Relaxed point defects in In3Sc5Mg4S16 (R-3m)

Each is one defect in a periodic cell, named by the atoms that it adds and removes. Nearby atoms may have rearranged, and its site needn't be the most stable one. Unless it was free, the lattice is the bulk crystal's, which may come from another functional.

F in place of one S atom (FIn9Mg12S47Sc15, charge -1), loosely relaxed in r2SCAN+rVV10:
84
Lattice="-3.782 -2.1835 -12.3051 -11.346 -6.5506 0 -11.346 6.5506 0" pbc="T T T"
In -13.124 -5.434 -12.303
In -22.693 -2.178 -12.301
In -13.359 1.121 -12.303
In -7.558 -2.184 -12.246
In -20.409 1.003 -12.211
In -17.44 1.014 -12.185
S -15.081 -4.368 -10.907
S -11.399 2.162 -10.889
S -13.111 -7.569 -10.757
S -18.926 -4.54 -10.785
S -11.198 -4.499 -10.779
S -13.365 -1.028 -10.758
S -9.354 -1.042 -10.752
S -15.276 2.022 -10.753
S -20.898 -1.136 -10.711
S -16.93 -1.137 -10.708
S -5.782 -1.025 -10.746
F -7.502 -3.688 -10.392
Mg -11.365 -2.213 -9.994
Mg -15.117 4.333 -10.023
Mg -18.917 -2.28 -9.944
Sc -22.64 0.024 -9.211
Sc -15.169 -0.007 -9.199
Sc -7.575 0.011 -9.16
Mg -7.561 -4.232 -8.594
Mg -15.118 -4.37 -8.46
Mg -11.363 2.203 -8.439
S -13.095 -5.497 -7.656
S -13.365 1.029 -7.654
S -16.967 1.051 -7.663
S -17.143 -5.485 -7.635
S -3.783 -2.159 -7.569
S -15.134 -2.075 -7.629
S -22.68 -2.034 -7.635
S -7.578 -2.004 -7.589
S -9.36 1.045 -7.613
S -20.854 1.054 -7.642
S -18.933 -2.196 -7.507
S -11.325 -2.171 -7.536
Sc -13.235 -7.621 -6.173
Sc -11.314 -4.363 -6.165
Sc -17.036 -1.084 -6.175
Sc -13.239 -1.094 -6.176
Sc -5.661 -1.06 -6.153
Sc -15.148 2.197 -6.189
Sc -20.808 -1.071 -6.139
Sc -9.454 -1.071 -6.113
Sc -7.577 2.189 -6.116
S -11.347 -6.531 -4.752
S -15.138 -0.022 -4.838
S -17.132 -3.204 -4.656
S -13.116 -3.215 -4.682
S -9.538 -3.216 -4.661
S -5.589 -3.179 -4.732
S -3.774 -0.112 -4.703
S -7.553 0.015 -4.727
S -9.376 3.341 -4.654
S -13.32 3.361 -4.749
S -18.912 -0.13 -4.647
S -11.363 -0.127 -4.65
Mg -15.122 -4.375 -3.864
Mg -18.871 2.179 -3.808
Mg -11.387 2.179 -3.794
Sc -18.936 -2.202 -3.103
Sc -11.33 -2.21 -3.117
Sc -15.118 4.32 -3.145
Mg -15.134 -0.169 -2.4
Mg -11.409 -6.572 -2.281
Mg -7.502 -0.025 -2.26
S -15.119 2.147 -1.963
S -11.292 -4.255 -1.529
S -17.151 -1.199 -1.527
S -13.11 -1.202 -1.537
S -5.488 -1.174 -1.473
S -2.069 -1.174 -1.475
S -20.714 -1.139 -1.536
S -9.549 -1.149 -1.542
S -7.622 2.295 -1.519
S -15.133 -4.371 -1.418
S -18.771 2.209 -1.355
S -11.483 2.215 -1.351
In -13.207 -3.307 -0.007
In -11.349 0.017 -0.014
In -5.715 3.242 -0.003

F in place of one S atom (FIn21Mg28S111Sc35, charge +1), relaxed in r2SCAN+rVV10:
196
Lattice="-3.782 -10.9177 12.3051 -11.346 -2.1835 -12.3051 7.564 -8.7342 -12.3051" pbc="T T T"
Mg -3.783 -10.917 -22.295
S -3.782 -10.917 -19.834
Sc -3.784 -13.107 -18.452
Sc -5.677 -9.821 -18.452
Sc -1.885 -9.825 -18.452
Sc -7.562 -6.547 -18.451
S -3.783 -15.278 -17.047
S -7.557 -8.736 -17.046
S -0.005 -8.738 -17.047
S -5.563 -11.944 -16.945
S -2.003 -11.947 -16.945
S -3.78 -8.862 -16.945
Sc -3.782 -10.917 -15.44
Mg -3.782 -15.272 -14.59
Mg -7.553 -8.74 -14.59
Mg -0.01 -8.74 -14.591
S -5.786 -16.426 -13.835
S 0.038 -13.126 -13.752
S 1.991 -9.899 -13.835
S -3.78 -6.505 -13.752
S -7.55 -6.427 -13.834
S -7.597 -13.118 -13.748
S -3.783 -12.936 -13.745
S -5.53 -9.908 -13.745
S -2.033 -9.908 -13.745
In -1.816 -12.054 -12.358
In -3.783 -8.646 -12.357
In -5.673 -18.561 -12.307
In -7.575 -15.293 -12.303
In -5.741 -12.048 -12.344
In 1.906 -12.014 -12.303
In 3.783 -8.732 -12.307
In -9.457 -5.458 -12.307
In -5.676 -5.443 -12.302
S -7.558 -17.462 -10.882
S 3.775 -10.914 -10.881
S -7.563 -4.374 -10.881
S -5.564 -20.682 -10.77
S -3.782 -17.599 -10.769
S -9.328 -14.118 -10.768
S -5.753 -14.084 -10.779
S -1.813 -14.083 -10.783
S 1.763 -14.119 -10.768
S -7.51 -11.041 -10.779
S -0.058 -11.041 -10.783
S -9.569 -7.577 -10.768
S -5.539 -7.629 -10.783
S -2.026 -7.63 -10.783
S 2.004 -7.577 -10.769
S 5.565 -7.577 -10.77
S -11.349 -4.492 -10.769
S -3.781 -4.515 -10.768
F -3.797 -10.926 -10.731
Mg -3.781 -15.293 -10.002
Mg -7.572 -8.73 -10.002
Mg 0.006 -8.73 -10.002
Sc -3.783 -19.657 -9.185
Sc -7.548 -13.09 -9.168
Sc -0.021 -13.091 -9.17
Sc -3.781 -6.574 -9.17
Sc -11.351 -6.547 -9.185
Sc 3.787 -6.548 -9.185
Mg -3.786 -10.92 -8.796
Mg -7.56 -17.467 -8.434
Mg -0.004 -17.473 -8.429
Mg -11.349 -10.912 -8.429
Mg 3.778 -10.915 -8.433
Mg -7.565 -4.372 -8.433
Mg 0.006 -4.368 -8.428
S -5.736 -12.043 -7.677
S -1.834 -12.045 -7.679
S -3.779 -8.667 -7.679
S -9.557 -18.625 -7.621
S -5.565 -18.63 -7.622
S -2.005 -18.629 -7.627
S -3.782 -15.296 -7.558
S -7.552 -15.15 -7.642
S -0.015 -15.152 -7.645
S -9.335 -12.063 -7.644
S 1.766 -12.066 -7.643
S 5.781 -12.064 -7.622
S -7.576 -8.73 -7.557
S 0.009 -8.728 -7.558
S -11.35 -8.6 -7.626
S 3.789 -8.606 -7.622
S -9.57 -5.517 -7.622
S -5.562 -5.538 -7.643
S -1.999 -5.538 -7.645
S 2.008 -5.523 -7.626
S -7.57 -2.063 -7.622
Sc -9.453 -14.185 -6.157
Sc -5.654 -14.169 -6.178
Sc -1.911 -14.174 -6.174
Sc 1.882 -14.194 -6.158
Sc -7.54 -10.912 -6.174
Sc -0.032 -10.912 -6.178
Sc -5.662 -7.673 -6.179
Sc -1.898 -7.668 -6.174
Sc -3.777 -4.374 -6.158
Sc -3.78 -17.467 -6.143
Sc 5.668 -14.192 -6.146
Sc -9.455 -7.644 -6.143
Sc 1.889 -7.642 -6.143
Sc -5.671 -1.096 -6.146
S -7.548 -13.091 -4.781
S -0.018 -13.091 -4.782
S -3.782 -6.571 -4.782
S -0.002 -19.782 -4.665
S -9.561 -16.302 -4.677
S -5.562 -16.293 -4.688
S -2 -16.299 -4.68
S 1.995 -16.308 -4.673
S -11.34 -13.226 -4.672
S -3.782 -13.226 -4.674
S 3.77 -13.229 -4.677
S -13.35 -9.759 -4.665
S -9.335 -9.77 -4.68
S -5.782 -9.765 -4.674
S -1.784 -9.763 -4.674
S 1.764 -9.772 -4.687
S -7.547 -6.688 -4.688
S -0.012 -6.683 -4.68
S -5.555 -3.221 -4.677
S -2.002 -3.219 -4.672
S 2.004 -3.212 -4.665
Mg -0.007 -17.466 -3.87
Mg -7.557 -17.446 -3.898
Mg -11.341 -10.913 -3.87
Mg -3.782 -10.918 -3.873
Mg 3.76 -10.922 -3.894
Mg -7.549 -4.384 -3.898
Mg 0.001 -4.374 -3.87
Sc -11.342 -15.281 -3.115
Sc -3.783 -15.283 -3.123
Sc 3.777 -15.282 -3.115
Sc -7.562 -8.734 -3.123
Sc -0.001 -8.736 -3.123
Sc -3.781 -2.189 -3.115
Mg -7.56 -13.095 -2.322
Mg -0.007 -13.1 -2.322
Mg -3.779 -6.557 -2.322
S -3.793 -17.344 -1.532
S 3.78 -17.338 -1.532
S -13.124 -14.256 -1.532
S -5.563 -14.251 -1.537
S -2.002 -14.259 -1.535
S 1.992 -14.256 -1.535
S -9.562 -14.248 -1.535
S -7.566 -10.788 -1.536
S -0.003 -10.793 -1.537
S -9.342 -7.694 -1.532
S -5.779 -7.708 -1.537
S -1.778 -7.705 -1.535
S 1.789 -7.713 -1.532
S -3.777 -4.248 -1.536
S -2.003 -1.158 -1.532
S -0.005 -17.47 -1.419
S -11.347 -10.912 -1.419
S -3.782 -10.918 -1.42
S 0.003 -4.37 -1.419
In -5.666 -16.361 0.003
In -1.89 -16.374 0
In 1.889 -16.376 0.001
In -11.346 -13.099 0.001
In -3.781 -13.1 0
In -9.454 -9.828 -0.001
In -5.673 -9.827 0
In -1.892 -9.825 0
In 1.876 -9.828 0.002
In -7.554 -6.564 0.003
In -0.003 -6.551 0
In -1.89 -3.277 0.001
S -3.782 -15.291 1.427
S -7.569 -8.73 1.426
S 0.007 -8.731 1.426
S 0.002 -15.409 1.539
S -9.564 -11.95 1.539
S -5.564 -11.947 1.535
S -2 -11.946 1.535
S -3.783 -8.86 1.535
S -1.785 -5.394 1.538
Mg -7.562 -13.111 2.306
Mg 0.007 -13.095 2.307
Mg -3.792 -6.548 2.307
Sc -3.783 -10.917 3.119
S -3.781 -12.975 4.675
S -5.565 -9.89 4.675
S -2.001 -9.888 4.675
S -7.566 -13.105 4.761
S 0.003 -13.101 4.761
S -3.785 -6.547 4.761
Sc -5.674 -12.011 6.154
Sc -1.89 -12.009 6.155
Sc -3.784 -8.733 6.154
S -3.782 -10.918 7.546
Mg -3.782 -10.917 9.998

F in place of one S atom (FIn9Mg12S47Sc15, charge +1), loosely relaxed in HSE06:
84
Lattice="-3.782 -2.1835 -12.3051 -11.346 -6.5506 0 -11.346 6.5506 0" pbc="T T T"
In -13.247 -5.467 -12.3
In -20.801 -5.446 -12.301
In -17.022 -5.442 -12.3
In -22.705 -2.187 -12.3
In -15.118 -2.187 -12.3
In -13.224 1.086 -12.3
S -15.129 -4.364 -10.882
S -11.344 2.183 -10.881
S -13.112 -7.569 -10.767
S -18.911 -4.519 -10.765
S -11.294 -4.496 -10.775
S -9.314 -1.077 -10.782
S -5.815 -1.074 -10.781
S -20.889 -0.98 -10.776
S -16.937 -0.975 -10.781
S -13.369 -1.013 -10.766
S -15.185 2.053 -10.782
F -7.583 -4.377 -10.727
Mg -18.911 -2.197 -9.996
Mg -11.359 -2.175 -9.996
Mg -3.775 -2.178 -9.992
Sc -11.337 -6.544 -9.163
Sc -15.147 0.011 -9.164
Sc -7.566 -0.02 -9.164
Mg -7.574 -4.373 -8.784
Mg -15.132 -4.363 -8.423
Mg -11.345 2.18 -8.422
S -9.534 -5.504 -7.669
S -7.561 -2.107 -7.669
S -16.952 1.057 -7.668
S -17.132 -5.543 -7.629
S -13.12 -5.521 -7.628
S -22.688 -2.049 -7.628
S -15.142 -2.041 -7.631
S -13.368 1.038 -7.628
S -9.34 1.011 -7.631
S -18.912 -2.195 -7.545
S -11.357 -2.178 -7.544
S -3.774 -2.177 -7.536
Sc -11.328 -4.362 -6.166
Sc -20.788 -1.077 -6.166
Sc -17.039 -1.073 -6.166
Sc -9.448 -1.116 -6.167
Sc -5.687 -1.114 -6.169
Sc -15.155 2.185 -6.169
Sc -13.229 -7.636 -6.145
Sc -13.244 -1.085 -6.144
Sc -7.563 2.176 -6.145
S -11.34 -6.546 -4.76
S -15.146 0.019 -4.762
S -7.557 -0.023 -4.761
S -17.137 -3.199 -4.685
S -13.115 -3.205 -4.683
S -9.578 -3.208 -4.671
S -18.915 -0.138 -4.67
S -11.34 -0.138 -4.686
S -3.789 -0.14 -4.654
S -13.363 3.341 -4.653
S -9.334 3.347 -4.683
S -5.554 -3.205 -4.642
Mg -15.128 -4.35 -3.904
Mg -7.579 -4.374 -3.903
Mg -11.333 2.177 -3.903
Sc -18.909 -2.188 -3.116
Sc -11.35 -2.178 -3.117
Sc -3.78 -2.181 -3.134
Mg -11.352 -6.552 -2.29
Mg -15.134 0.02 -2.292
Mg -7.551 -0.014 -2.291
S -11.366 -4.232 -1.518
S -20.696 -1.173 -1.519
S -9.56 -1.172 -1.516
S -17.142 -1.14 -1.517
S -13.119 -1.135 -1.521
S -7.544 2.309 -1.521
S -7.605 -4.39 -1.439
S -15.129 -4.312 -1.444
S -5.519 -1.179 -1.426
S -2.038 -1.177 -1.433
S -11.3 2.159 -1.443
S -15.128 2.363 -1.427
In -3.78 0.107 -0.06
In -13.146 3.225 -0.06
In -5.758 -3.322 -0.045

F in place of one S atom (FIn9Mg12S47Sc15, charge -1), loosely relaxed in HSE06:
84
Lattice="-3.782 -2.1835 -12.3051 -11.346 -6.5506 0 -11.346 6.5506 0" pbc="T T T"
In -13.366 1.106 -12.298
In -7.559 -2.18 -12.245
In -20.4 0.999 -12.221
In -17.447 1.002 -12.178
S -15.073 -4.379 -10.92
S -11.406 2.172 -10.911
S -13.115 -7.569 -10.769
S -18.917 -4.542 -10.797
S -11.192 -4.519 -10.783
S -13.36 -1.038 -10.769
S -9.351 -1.036 -10.764
S -5.78 -1.018 -10.765
S -15.279 2.034 -10.783
S -20.901 -1.121 -10.714
S -16.924 -1.138 -10.712
F -7.513 -3.67 -10.376
Mg -11.357 -2.223 -10
Mg -15.121 4.334 -10.017
Mg -18.916 -2.278 -9.949
Sc -22.656 0.016 -9.207
Sc -15.161 0.007 -9.224
Sc -7.576 0.01 -9.169
Mg -7.557 -4.228 -8.576
Mg -15.119 -4.361 -8.468
Mg -11.364 2.202 -8.451
S -13.096 -5.493 -7.65
S -20.863 1.048 -7.651
S -16.954 1.039 -7.662
S -17.145 -5.486 -7.638
S -3.788 -2.16 -7.559
S -15.141 -2.053 -7.644
S -22.674 -2.035 -7.63
S -7.576 -1.995 -7.58
S -13.368 1.026 -7.647
S -9.356 1.046 -7.614
S -18.932 -2.198 -7.507
S -11.321 -2.168 -7.535
Sc -13.233 -7.622 -6.18
Sc -11.315 -4.359 -6.167
Sc -17.038 -1.089 -6.17
Sc -13.24 -1.101 -6.177
Sc -15.149 2.2 -6.183
Sc -20.805 -1.071 -6.138
Sc -9.454 -1.065 -6.111
Sc -5.66 -1.056 -6.149
Sc -7.576 2.187 -6.116
S -11.349 -6.531 -4.76
S -15.138 -0.022 -4.845
S -17.137 -3.206 -4.656
S -13.11 -3.218 -4.679
S -9.544 -3.21 -4.662
S -5.593 -3.175 -4.729
S -3.767 -0.118 -4.701
S -7.552 0.016 -4.726
S -9.375 3.342 -4.658
S -13.32 3.365 -4.747
S -18.91 -0.136 -4.648
S -11.367 -0.136 -4.649
Mg -15.122 -4.376 -3.854
Mg -18.877 2.177 -3.8
Mg -11.387 2.175 -3.789
Sc -18.939 -2.204 -3.099
Sc -11.33 -2.213 -3.103
Sc -15.116 4.321 -3.144
Mg -15.136 -0.163 -2.404
Mg -11.406 -6.578 -2.28
Mg -7.5 -0.024 -2.254
S -15.124 2.152 -1.966
S -11.29 -4.261 -1.516
S -20.714 -1.153 -1.516
S -17.157 -1.201 -1.523
S -13.112 -1.201 -1.531
S -9.549 -1.153 -1.531
S -5.478 -1.176 -1.468
S -2.07 -1.182 -1.46
S -7.626 2.299 -1.507
S -15.129 -4.364 -1.4
S -18.771 2.216 -1.346
S -11.495 2.213 -1.341
In -13.199 -3.302 -0.011
In -9.336 -3.254 -0.002
In -18.911 0.018 0
In -11.35 0.014 -0.012
In -5.717 3.243 -0.004
